Relaxed surfaces of Nd5Zn4I (P4/mmm)

Miller indices refer to the conventional cell with roughly a = 3.7 Å, c = 18.6 Å. A slab's termination, or an adsorbate's site, needn't be the most stable one. Unless it was free, the lattice is the bulk crystal's, which may come from another functional.

A (210) slab (7 I, 35 Nd and 28 Zn atoms, net moment 9.5 μB), relaxed in r2SCAN+rVV10 with the first 30 atoms held:
70
Lattice="8.2258 0 0 0 19.0525 0 0 0 26.2135" pbc="T T F"
Zn 2.468 1.821 11.05
Zn 2.468 5.428 11.05
I 2.468 9.526 11.05
Zn 2.468 13.624 11.05
Zn 2.468 17.232 11.05
Nd 4.935 0 11.873
Nd 4.935 3.588 11.873
Nd 4.935 7.165 11.873
Nd 4.935 11.887 11.873
Nd 4.935 15.464 11.873
Zn 7.403 1.821 12.695
Zn 7.403 5.428 12.695
I 7.403 9.526 12.695
Zn 7.403 13.624 12.695
Zn 7.403 17.232 12.695
Nd 1.645 0 13.518
Nd 1.645 3.588 13.518
Nd 1.645 7.165 13.518
Nd 1.645 11.887 13.518
Nd 1.645 15.464 13.518
Zn 4.113 1.821 14.341
Zn 4.113 5.428 14.341
I 4.113 9.526 14.341
Zn 4.113 13.624 14.341
Zn 4.113 17.232 14.341
Nd 6.581 0 15.163
Nd 6.581 3.588 15.163
Nd 6.581 7.165 15.163
Nd 6.581 11.887 15.163
Nd 6.581 15.464 15.163
I 1.278 9.526 7.478
Zn 0.649 1.949 7.973
Zn 0.816 5.223 7.961
Zn 0.816 13.83 7.961
Zn 0.649 17.103 7.973
Nd 3.357 3.546 8.618
Nd 3.357 15.507 8.618
Nd 3.297 0 8.721
Nd 3.276 7.133 8.72
Nd 3.276 11.92 8.72
I 5.729 9.526 9.042
Zn 5.913 1.864 9.401
Zn 5.837 5.341 9.431
Zn 5.837 13.712 9.431
Zn 5.913 17.189 9.401
Nd 8.156 7.328 10.106
Nd 8.156 11.724 10.106
Nd 0.028 0 10.217
Nd 0.022 3.679 10.282
Nd 0.022 15.374 10.282
Zn 0.838 1.849 16.082
Zn 0.876 5.397 16.088
Zn 0.876 13.656 16.088
Zn 0.838 17.203 16.082
I 0.807 9.526 16.306
Nd 3.287 0 16.751
Nd 3.27 3.605 16.812
Nd 3.39 7.218 16.818
Nd 3.39 11.834 16.818
Nd 3.27 15.447 16.812
Zn 5.75 1.848 17.506
Zn 5.705 5.303 17.487
Zn 5.705 13.75 17.487
Zn 5.75 17.204 17.506
Nd 8.043 0 18.277
Nd 7.888 7.126 18.259
Nd 7.888 11.926 18.259
Nd 8.033 3.597 18.4
I 5.426 9.526 18.353
Nd 8.033 15.455 18.4

A (207) slab (7 I, 35 Nd and 28 Zn atoms, net moment 5.8 μB), relaxed in r2SCAN+rVV10 with the first 30 atoms held:
70
Lattice="3.6787 0 0 0 45.9902 0 0 0 27.2182" pbc="T T F"
Nd 0 5.729 11.359
I 1.839 2.744 11.561
Zn 1.839 16.265 11.819
Nd 0 32.718 11.838
Nd 0 45.748 11.764
Nd 0 13.726 12.323
Zn 1.839 30.164 12.332
Zn 1.839 43.279 12.315
Zn 1.839 11.188 12.828
Nd 0 40.724 12.808
Nd 0 27.695 12.883
I 1.839 24.709 13.085
Nd 0 21.723 13.287
Zn 1.839 38.23 13.343
Nd 0 8.693 13.362
Zn 1.839 19.254 13.839
Nd 0 35.691 13.847
Zn 1.839 6.139 13.856
Nd 0 16.699 14.332
Nd 0 3.67 14.407
Zn 1.839 33.153 14.352
I 1.839 0.684 14.609
Nd 0 43.688 14.811
Zn 1.839 14.205 14.867
Nd 0 30.659 14.886
Nd 0 11.666 15.371
Zn 1.839 28.104 15.38
Zn 1.839 41.219 15.363
Zn 1.839 9.128 15.876
Nd 0 38.664 15.856
Zn 1.839 10.049 7.875
I 1.839 4.711 8.206
Nd 0 20.652 8.441
Nd 0 7.682 8.471
Nd 0 1.826 8.934
Zn 1.839 18.287 8.976
Zn 1.839 45.358 9.345
Nd 0 15.765 9.354
Zn 1.839 32.013 9.44
I 1.839 26.706 9.694
Zn 1.839 13.224 9.834
Nd 0 42.753 9.777
Nd 0 29.629 9.99
Nd 0 10.756 10.242
Nd 0 23.852 10.379
Zn 1.839 40.267 10.406
Zn 1.839 8.182 10.82
Zn 1.839 21.374 10.763
Nd 0 37.717 10.867
Nd 0 18.758 11.411
Zn 1.839 35.194 11.399
Nd 0 25.58 15.783
Nd 0 6.635 16.289
Nd 0 19.762 16.254
Zn 1.839 36.198 16.31
I 1.839 22.721 16.489
Zn 1.839 17.323 16.744
Nd 0 33.697 16.834
Zn 1.839 4.024 16.969
Nd 0 1.554 17.297
Nd 0 14.738 17.324
Zn 1.839 31.132 17.296
Nd 0 41.718 17.716
Zn 1.839 12.212 17.797
Nd 0 28.732 17.756
I 1.839 44.669 17.989
Nd 0 9.671 18.327
Zn 1.839 39.336 18.257
Zn 1.839 7.16 18.713
Nd 0 4.799 19.274
